Relaxed structures from a DFT study of CH3C adsorbed on W(110)

They can include metastable forms and reference structures, such as a clean host or a free molecule. Learned potentials proposed many of the starting structures, and made any amorphous part.

A slab (C2H3W64), relaxed in rev-vdW-DF2 with the first 32 atoms held:
69
Lattice="10.9878 0 0 -3.6626 10.3594 0 0 0 22.5" pbc="T T F"
W 0 0 6
W 2.747 0 6
W 5.494 0 6
W 8.241 0 6
W -0.916 2.59 6
W 1.831 2.59 6
W 4.578 2.59 6
W 7.325 2.59 6
W -1.831 5.18 6
W 0.916 5.18 6
W 3.663 5.18 6
W 6.41 5.18 6
W -2.747 7.769 6
W 0 7.769 6
W 2.747 7.769 6
W 5.494 7.769 6
W 0.916 1.295 8.243
W 3.663 1.295 8.243
W 6.41 1.295 8.243
W 9.156 1.295 8.243
W 0 3.885 8.243
W 2.747 3.885 8.243
W 5.494 3.885 8.243
W 8.241 3.885 8.243
W -0.916 6.475 8.243
W 1.831 6.475 8.243
W 4.578 6.475 8.243
W 7.325 6.475 8.243
W -1.831 9.064 8.243
W 0.916 9.064 8.243
W 3.663 9.064 8.243
W 6.41 9.064 8.243
W 5.512 0.025 10.455
W 8.251 -0.001 10.49
W -0.912 2.58 10.49
W 1.831 2.59 10.492
W 4.574 2.599 10.49
W 7.326 2.59 10.491
W 0.905 5.182 10.499
W 3.647 5.19 10.496
W 6.399 5.18 10.49
W 9.14 5.157 10.459
W -2.741 7.76 10.5
W 0 7.769 10.485
W 2.741 7.779 10.499
W 5.494 7.769 10.492
W -3.648 10.349 10.496
W -0.904 10.357 10.499
W 6.407 1.291 12.641
W 8.243 3.888 12.644
W 0.931 1.267 12.656
W 3.658 1.307 12.656
W 9.163 1.29 12.657
W 0.004 3.87 12.656
W 2.731 3.91 12.656
W 5.487 3.889 12.657
W -0.953 6.421 12.68
W 1.788 6.502 12.709
W 4.547 6.48 12.656
W 7.31 6.473 12.657
W -1.792 9.033 12.709
W 0.952 9.115 12.678
W 3.675 9.064 12.656
W 6.439 9.058 12.656
C -0.001 7.776 13.962
C -0.038 7.732 15.482
H -0.569 6.843 15.859
H 0.982 7.718 15.902
H -0.546 8.623 15.886
